Relaxed surfaces of Ba3O2Br (P-3m1)

Miller indices refer to the conventional cell with roughly a = 4.0 Å, c = 10.7 Å. A slab's termination, or an adsorbate's site, needn't be the most stable one. Unless it was free, the lattice is the bulk crystal's, which may come from another functional.

A (01-11) slab (15 Ba, 5 Br and 10 O atoms), relaxed in r2SCAN with the first 14 atoms held:
30
Lattice="4.0103 0 0 -2.0052 11.4164 0 0 0 31.982" pbc="T T F"
O 2.005 10.523 12.27
Ba 2.005 1.057 12.863
O 0 3.007 13.455
Ba 2.005 4.616 14.157
Br 0 7.293 14.517
Ba 2.005 9.971 14.877
O 2.005 0.163 15.579
Ba 0 2.113 16.171
O 2.005 4.064 16.764
Ba 0 5.672 17.465
Br 2.005 8.35 17.825
Ba 0 11.027 18.186
O 0 1.219 18.887
Ba 2.005 3.17 19.48
Br 0 5.343 7.7
Ba 2.005 7.913 8.057
Ba 2.005 0.301 8.574
O 0 9.183 8.994
O 2.005 2.015 10.378
Ba 0 3.524 10.498
Br 2.005 6.3 11.152
Ba 0 9.034 11.484
O 0 5.253 19.905
Ba 2.005 6.632 20.861
Br 0 9.336 21.306
Ba 0 0.692 21.705
O 2.005 2.191 21.899
O 2.005 6.355 23.385
Ba 2.005 3.743 23.807
Ba 0 7.418 24.421

A (01-11) slab (30 Ba, 10 Br and 20 O atoms), relaxed in r2SCAN:
60
Lattice="8.0207 0 0 -2.0052 11.4164 0 0 0 32.3422" pbc="T T F"
Ba 0.004 0.676 7.303
Ba 4.014 2.024 7.726
O 1.706 1.912 8.694
O 6.317 1.905 8.701
Ba -0.001 3.771 9.084
Br 2.057 6.356 9.373
Br 5.981 6.373 9.382
Ba 0.022 9.033 9.747
Ba 3.998 9.06 9.743
O 6.026 10.32 10.801
O 2.004 10.324 10.863
Ba 2.018 1.094 11.155
Ba 6.001 1.099 11.166
O 0.003 3.059 11.683
O 4.011 2.841 12.004
Ba 5.949 4.602 12.343
Ba 2.072 4.594 12.351
Br 0.004 7.269 12.745
Br 4.009 7.306 12.771
Ba 2.001 9.955 13.318
Ba 6.023 9.963 13.283
O 6.029 0.144 13.985
O 1.993 0.155 13.993
Ba 0.009 2.128 14.52
Ba 4.001 2.101 14.561
O 2.008 4.068 15.045
O 6.013 4.1 14.992
Ba 0.005 5.66 15.701
Ba 4.005 5.664 15.727
Br 2.001 8.343 16.188
Br 6.02 8.356 16.155
Ba -0.005 11.039 16.641
Ba 4.015 11.035 16.615
O -0.003 1.214 17.297
O 4.013 1.182 17.35
Ba 1.996 3.155 17.823
Ba 6.025 3.182 17.782
O 0.012 5.128 18.349
O 3.997 5.139 18.357
Ba 6.02 6.744 19.024
Ba 1.998 6.736 19.059
Br -0.004 9.431 19.597
Br 4.012 9.393 19.571
Ba -0.067 0.688 19.991
Ba 4.076 0.681 20
O 6.015 2.442 20.338
O 2.002 2.224 20.659
Ba -0.013 4.189 21.188
Ba 4.025 4.184 21.176
O 1.994 6.379 21.542
O 6.017 6.375 21.479
Ba 4.023 7.639 22.6
Ba -0.022 7.667 22.595
Br 2.04 10.326 22.96
Br 5.963 10.343 22.969
Ba 2.006 1.512 23.258
O 0.299 3.371 23.648
O 3.709 3.378 23.641
Ba 6.012 3.259 24.617
Ba 2.001 4.607 25.039

A (01-13) slab (15 Ba, 5 Br and 10 O atoms), relaxed in r2SCAN with the first 10 atoms held:
30
Lattice="4.0103 0 0 -2.0052 15.061 0 0 0 27.4865" pbc="T T F"
Ba 0 0 11.662
O 0 13.049 11.986
Ba 2.005 11.295 12.063
Br 0 8.732 12.916
O 0 4.415 13.845
Ba 2.005 6.168 13.768
Ba 2.005 2.403 14.17
O 0 0.39 14.494
Ba 0 13.698 14.571
Br 2.005 11.134 15.424
Br 0 3.607 7.864
Ba 2.005 12.45 8.274
Ba 2.005 1.139 8.534
O 2.005 14.745 9.07
Ba 0 8.846 9.359
O 2.005 10.291 9.755
Br 2.005 6.339 10.376
Ba 0 3.726 11.087
O 2.005 2.008 11.235
O 2.005 6.885 16.137
Ba 0 8.543 16.353
O 2.005 2.912 16.736
Ba 0 4.817 16.804
Ba 0 1.204 17.269
Br 0 13.649 17.974
O 0 9.609 18.639
Ba 2.005 11.086 18.98
O 0 5.243 19.392
Ba 2.005 4.071 20.319
Ba 0 7.628 20.305

A (01-12) slab (15 Ba, 5 Br and 10 O atoms), relaxed in r2SCAN:
30
Lattice="4.0103 0 0 0 12.9043 0 0 0 28.1845" pbc="T T F"
Ba 2.005 7.4 7.714
Br 0 4.5 7.969
O 0 8.816 8.442
Ba 2.005 11.102 8.387
Ba 2.005 1.797 8.51
O 0 0.071 8.619
Ba 0 9.088 10.942
Br 2.005 6.395 11.008
O 2.005 2.045 11.125
O 2.005 10.884 11.053
Ba 0 12.896 11.269
Ba 0 3.762 11.379
Ba 2.005 11.014 13.87
Ba 2.005 1.869 14.092
O 0 3.892 14.066
Br 0 8.322 14.092
O 0 12.751 14.119
Ba 2.005 5.629 14.315
Ba 0 12.882 16.806
Ba 0 3.747 16.916
O 2.005 1.694 17.06
O 2.005 5.76 17.132
Ba 0 7.555 17.242
Br 2.005 10.248 17.176
O 0 3.668 19.566
Ba 2.005 1.942 19.675
O 0 7.828 19.743
Ba 2.005 5.542 19.797
Br 0 12.143 20.216
Ba 2.005 9.244 20.47

A (11-22) slab (18 Ba, 6 Br and 12 O atoms), relaxed in r2SCAN with the first 14 atoms held:
36
Lattice="6.9461 0 0 0 11.5912 0 0 0 27.2802" pbc="T T F"
Ba 2.315 6.005 11.663
Ba 1.158 0.73 11.855
O 4.631 7.242 12.119
Br 3.473 3.021 12.699
Ba 0 8.816 12.699
O 2.315 10.39 13.28
Ba 5.788 5.311 13.544
Ba 4.631 0.037 13.736
O 1.158 6.548 14
Br 0 2.327 14.581
Ba 3.473 8.122 14.581
O 5.788 9.697 15.161
Ba 2.315 4.617 15.425
Ba 1.158 10.934 15.618
Ba 3.717 8.211 6.742
Ba 2.96 1.596 8.25
Br 3.236 5.201 8.409
O 4.935 8.587 8.691
Ba 6.812 10.363 8.983
Ba 6.271 6.611 9.355
O 2.091 0.009 9.721
O 1.11 7.952 10.574
Ba 3.458 9.448 10.63
Br 0.023 3.727 10.766
O 5.949 10.867 11.597
O 4.47 6.072 15.683
Br 3.45 1.62 16.514
Ba 0.015 7.49 16.65
O 2.363 8.986 16.707
O 1.382 5.339 17.559
Ba 4.149 10.328 17.925
Ba 3.607 6.576 18.298
O 5.484 8.352 18.589
Br 0.237 0.146 18.872
Ba 0.513 3.752 19.03
Ba 6.702 8.727 20.538

A (01-12) slab (9 Ba, 3 Br and 6 O atoms), relaxed in RPBE with the first 11 atoms held:
18
Lattice="4.0952 0 0 0 13.2176 0 0 0 22.4981" pbc="T T F"
Ba 0 11.408 6.062
Ba 2.048 7.604 6.426
Br 0 4.658 6.711
O 0 8.942 7.123
Ba 2.048 1.848 7.186
O 0 0.374 7.328
Ba 0 9.372 9.643
O 2.048 11.094 9.948
Ba 0 0 9.999
O 2.048 2.123 10.05
Br 2.048 6.609 9.999
Ba 0 3.762 10.348
O 0 12.848 12.665
Ba 2.048 11.369 12.811
O 0 4.241 12.869
Br 0 8.564 13.285
Ba 2.048 5.6 13.526
Ba 0 1.8 13.965

A (01-12) slab with N added as an adsorbate (18 Ba, 6 Br, 1 N and 12 O atoms), relaxed in RPBE with the first 22 atoms held:
37
Lattice="8.1903 0 0 0 13.2176 0 0 0 22.4981" pbc="T T F"
Ba 0 11.408 6.062
Ba 4.095 11.408 6.062
Ba 2.048 7.604 6.426
Ba 6.143 7.604 6.426
Br 0 4.658 6.711
Br 4.095 4.658 6.711
O 0 8.942 7.123
O 4.095 8.942 7.123
Ba 2.048 1.848 7.186
Ba 6.143 1.848 7.186
O 0 0.374 7.328
O 4.095 0.374 7.328
Ba 0 9.372 9.643
Ba 4.095 9.372 9.643
O 2.048 11.094 9.948
O 6.143 11.094 9.948
Ba 0 0 9.999
Ba 4.095 0 9.999
O 2.048 2.123 10.05
O 6.143 2.123 10.05
Br 2.048 6.609 9.999
Br 6.143 6.609 9.999
Ba 0.002 3.75 10.451
Ba 4.093 3.75 10.451
O 0.003 12.773 12.606
O 4.092 12.773 12.606
Ba 6.143 11.342 12.745
Ba 2.048 11.362 12.785
O 4.301 4.25 12.891
O 7.984 4.25 12.891
Ba 6.143 5.83 13.328
Br 0.001 8.649 13.35
Br 4.095 8.649 13.35
Ba 2.048 4.96 13.999
Ba 4.155 1.811 14.083
Ba 8.131 1.811 14.083
N 2.048 2.606 14.677

A (01-12) slab with N added as an adsorbate (18 Ba, 6 Br, 1 N and 12 O atoms), relaxed in RPBE with the first 22 atoms held:
37
Lattice="8.1903 0 0 0 13.2176 0 0 0 22.4981" pbc="T T F"
Ba 0 11.408 6.062
Ba 4.095 11.408 6.062
Ba 2.048 7.604 6.426
Ba 6.143 7.604 6.426
Br 0 4.658 6.711
Br 4.095 4.658 6.711
O 0 8.942 7.123
O 4.095 8.942 7.123
Ba 2.048 1.848 7.186
Ba 6.143 1.848 7.186
O 0 0.374 7.328
O 4.095 0.374 7.328
Ba 0 9.372 9.643
Ba 4.095 9.372 9.643
O 2.048 11.094 9.948
O 6.143 11.094 9.948
Ba 0 0 9.999
Ba 4.095 0 9.999
O 2.048 2.123 10.05
O 6.143 2.123 10.05
Br 2.048 6.609 9.999
Br 6.143 6.609 9.999
Ba 0.001 3.714 10.441
Ba 4.093 3.713 10.442
O 4.277 12.903 12.596
O 8.006 12.901 12.595
Ba 6.141 11.306 12.679
O 0.008 4.452 12.866
O 4.085 4.452 12.867
Ba 2.047 5.78 13.419
Ba 6.142 5.792 13.392
Ba 2.046 11.903 13.41
Br 0.015 8.566 13.474
Br 4.078 8.566 13.477
Ba 8.146 1.749 14.105
Ba 4.143 1.751 14.109
N 2.049 0.936 14.612

A (01-12) slab with N added as an adsorbate (18 Ba, 6 Br, 1 N and 12 O atoms), relaxed in RPBE with the first 22 atoms held:
37
Lattice="8.1903 0 0 0 13.2176 0 0 0 22.4981" pbc="T T F"
Ba 0 11.408 6.062
Ba 4.095 11.408 6.062
Ba 2.048 7.604 6.426
Ba 6.143 7.604 6.426
Br 0 4.658 6.711
Br 4.095 4.658 6.711
O 0 8.942 7.123
O 4.095 8.942 7.123
Ba 2.048 1.848 7.186
Ba 6.143 1.848 7.186
O 0 0.374 7.328
O 4.095 0.374 7.328
Ba 0 9.372 9.643
Ba 4.095 9.372 9.643
O 2.048 11.094 9.948
O 6.143 11.094 9.948
Ba 0 0 9.999
Ba 4.095 0 9.999
O 2.048 2.123 10.05
O 6.143 2.123 10.05
Br 2.048 6.609 9.999
Br 6.143 6.609 9.999
Ba 4.112 3.853 10.353
Ba 8.173 3.853 10.353
O 0.121 12.833 12.561
O 3.974 12.833 12.561
Ba 2.048 11.207 12.719
O 0.176 3.498 12.76
O 3.919 3.498 12.76
Ba 6.143 11.47 12.76
Ba 2.048 1.794 12.945
Br 4.185 8.751 13.317
Br 8.1 8.751 13.317
Ba 6.143 2.394 13.564
Ba 4.097 5.464 14.377
Ba 8.188 5.464 14.377
N 6.143 4.521 14.856

A (01-12) slab (18 Ba, 6 Br and 12 O atoms), relaxed in RPBE with the first 22 atoms held:
36
Lattice="8.1903 0 0 0 13.2176 0 0 0 22.4981" pbc="T T F"
Ba 0 11.408 6.062
Ba 4.095 11.408 6.062
Ba 2.048 7.604 6.426
Ba 6.143 7.604 6.426
Br 0 4.658 6.711
Br 4.095 4.658 6.711
O 0 8.942 7.123
O 4.095 8.942 7.123
Ba 2.048 1.848 7.186
Ba 6.143 1.848 7.186
O 0 0.374 7.328
O 4.095 0.374 7.328
Ba 0 9.372 9.643
Ba 4.095 9.372 9.643
O 2.048 11.094 9.948
O 6.143 11.094 9.948
Ba 0 0 9.999
Ba 4.095 0 9.999
O 2.048 2.123 10.05
O 6.143 2.123 10.05
Br 2.048 6.609 9.999
Br 6.143 6.609 9.999
Ba 0 3.762 10.354
Ba 4.095 3.762 10.354
O 0.002 12.831 12.667
O 4.093 12.831 12.667
Ba 2.048 11.347 12.795
Ba 6.143 11.351 12.801
O 4.098 4.23 12.879
O 8.187 4.23 12.879
Br 0.003 8.547 13.311
Br 4.092 8.547 13.311
Ba 2.048 5.572 13.541
Ba 6.143 5.597 13.518
Ba 4.096 1.783 13.971
Ba 8.189 1.783 13.971
